Relaxed structures: V4Mo

Films of V4Mo with (0001) faces were cut to different thicknesses. Each has the bulk's composition, and bare surfaces. Indices refer to the conventional cell of the ordered crystal (R-3m). On the cubic axes of the simpler crystal in which V and Mo aren't told apart, (0001) is of the type {111}. The in-plane lattice was held at the bulk's, and all atoms relaxed.

V4Mo (R-3m), relaxed in r2SCAN+SOC (our DFT code):
{"group": "R-3m", "cell": {"a": 4.255, "c": 13.1}, "sites": [["Mo", "3a", 0, 0, 0], ["V", "6c", 0, 0, 0.1957], ["V", "6c", 0, 0, 0.4005]]}

The (0001) surface of V4Mo (R-3m), 4.3 Å film, relaxed in r2SCAN (our DFT code):
5
Lattice="4.2547 0 0 -2.1273 3.6846 0 0 0 16.5667" pbc="T T F"
V 0 0 6.788
V 0 2.456 7.591
Mo 2.127 1.228 8.283
V 0 0 8.976
V 0 2.456 9.779

The (0001) surface of V4Mo (R-3m), 4.3 Å film, relaxed in PBEsol (VASP):
5
Lattice="4.2216 0 0 -2.1108 3.656 0 0 0 16.5667" pbc="T T F"
V 0 0 6.784
V 0 2.437 7.574
Mo 2.111 1.219 8.283
V 0 0 8.993
V 0 2.437 9.782

The (0001) surface of V4Mo (R-3m), 4.3 Å film, relaxed in r2SCAN+SOC (our DFT code):
5
Lattice="4.2551 0 0 -2.1275 3.685 0 0 0 16.5667" pbc="T T F"
V 0 0 6.788
V 0 2.457 7.591
Mo 2.128 1.228 8.283
V 0 0 8.976
V 0 2.457 9.779

The (0001) surface of V4Mo (R-3m), 8.7 Å film, relaxed in r2SCAN (our DFT code):
10
Lattice="4.2547 0 0 -2.1273 3.6846 0 0 0 20.906" pbc="T T F"
V 0 0 6.831
V 0 2.456 7.576
Mo 2.127 1.228 8.238
V 0 0 9.162
V 0 2.456 10.042
V 2.127 1.228 10.864
V 0 0 11.744
Mo 0 2.456 12.668
V 2.127 1.228 13.33
V 0 0 14.075

The (0001) surface of V4Mo (R-3m), 8.7 Å film, relaxed in PBEsol (VASP):
10
Lattice="4.2216 0 0 -2.1108 3.656 0 0 0 20.906" pbc="T T F"
V 0 0 6.833
V 0 2.437 7.572
Mo 2.111 1.219 8.25
V 0 0 9.179
V 0 2.437 10.039
V 2.111 1.219 10.867
V 0 0 11.727
Mo 0 2.437 12.656
V 2.111 1.219 13.334
V 0 0 14.073

The (0001) surface of V4Mo (R-3m), 8.7 Å film, relaxed in r2SCAN+SOC (our DFT code):
10
Lattice="4.2551 0 0 -2.1275 3.685 0 0 0 20.906" pbc="T T F"
V 0 0 6.831
V 0 2.457 7.577
Mo 2.128 1.228 8.237
V 0 0 9.162
V 0 2.457 10.042
V 2.128 1.228 10.864
V 0 0 11.744
Mo 0 2.457 12.669
V 2.128 1.228 13.329
V 0 0 14.075

The (0001) surface of V4Mo (R-3m), 13.0 Å film, relaxed in r2SCAN (our DFT code):
15
Lattice="4.2547 0 0 -2.1273 3.6846 0 0 0 25.2454" pbc="T T F"
V 0 0 6.827
V 0 2.456 7.544
Mo 2.127 1.228 8.219
V 0 0 9.175
V 0 2.456 10.026
V 2.127 1.228 10.853
V 0 0 11.765
Mo 0 2.456 12.623
V 2.127 1.228 13.48
V 0 0 14.392
V 0 2.456 15.219
V 2.127 1.228 16.07
Mo 0 0 17.026
V 0 2.456 17.701
V 2.127 1.228 18.418

The (0001) surface of V4Mo (R-3m), 13.0 Å film, relaxed in PBEsol (VASP):
15
Lattice="4.2216 0 0 -2.1108 3.656 0 0 0 25.2454" pbc="T T F"
V 0 0 6.843
V 0 2.437 7.556
Mo 2.111 1.219 8.245
V 0 0 9.2
V 0 2.437 10.036
V 2.111 1.219 10.868
V 0 0 11.762
Mo 0 2.437 12.623
V 2.111 1.219 13.484
V 0 0 14.378
V 0 2.437 15.209
V 2.111 1.219 16.045
Mo 0 0 17
V 0 2.437 17.69
V 2.111 1.219 18.402

The (0001) surface of V4Mo (R-3m), 13.0 Å film, relaxed in r2SCAN+SOC (our DFT code):
15
Lattice="4.2551 0 0 -2.1275 3.685 0 0 0 25.2454" pbc="T T F"
V 0 0 6.829
V 0 2.457 7.546
Mo 2.128 1.228 8.22
V 0 0 9.177
V 0 2.457 10.027
V 2.128 1.228 10.854
V 0 0 11.765
Mo 0 2.457 12.623
V 2.128 1.228 13.48
V 0 0 14.391
V 0 2.457 15.219
V 2.128 1.228 16.069
Mo 0 0 17.025
V 0 2.457 17.699
V 2.128 1.228 18.416

The (0001) surface of V4Mo (R-3m), 17.4 Å film, relaxed in r2SCAN (our DFT code):
20
Lattice="4.2547 0 0 -2.1273 3.6846 0 0 0 29.5847" pbc="T T F"
V 0 0 6.828
V 0 2.456 7.521
Mo 2.127 1.228 8.206
V 0 0 9.168
V 0 2.456 10.017
V 2.127 1.228 10.847
V 0 0 11.74
Mo 0 2.456 12.602
V 2.127 1.228 13.491
V 0 0 14.399
V 0 2.456 15.185
V 2.127 1.228 16.094
Mo 0 0 16.983
V 0 2.456 17.844
V 2.127 1.228 18.738
V 0 0 19.567
V 0 2.456 20.417
Mo 2.127 1.228 21.379
V 0 0 22.064
V 0 2.456 22.757

The (0001) surface of V4Mo (R-3m), 17.4 Å film, relaxed in PBEsol (VASP):
20
Lattice="4.2216 0 0 -2.1108 3.656 0 0 0 29.5847" pbc="T T F"
V 0 0 6.854
V 0 2.437 7.546
Mo 2.111 1.219 8.245
V 0 0 9.205
V 0 2.437 10.039
V 2.111 1.219 10.875
V 0 0 11.756
Mo 0 2.437 12.614
V 2.111 1.219 13.501
V 0 0 14.393
V 0 2.437 15.191
V 2.111 1.219 16.083
Mo 0 0 16.97
V 0 2.437 17.828
V 2.111 1.219 18.709
V 0 0 19.546
V 0 2.437 20.379
Mo 2.111 1.219 21.34
V 0 0 22.039
V 0 2.437 22.731

The (0001) surface of V4Mo (R-3m), 17.4 Å film, relaxed in r2SCAN+SOC (our DFT code):
20
Lattice="4.2551 0 0 -2.1275 3.685 0 0 0 29.5847" pbc="T T F"
V 0 0 6.829
V 0 2.457 7.522
Mo 2.128 1.228 8.206
V 0 0 9.168
V 0 2.457 10.018
V 2.128 1.228 10.848
V 0 0 11.741
Mo 0 2.457 12.602
V 2.128 1.228 13.491
V 0 0 14.399
V 0 2.457 15.186
V 2.128 1.228 16.094
Mo 0 0 16.982
V 0 2.457 17.844
V 2.128 1.228 18.737
V 0 0 19.567
V 0 2.457 20.417
Mo 2.128 1.228 21.378
V 0 0 22.063
V 0 2.457 22.756
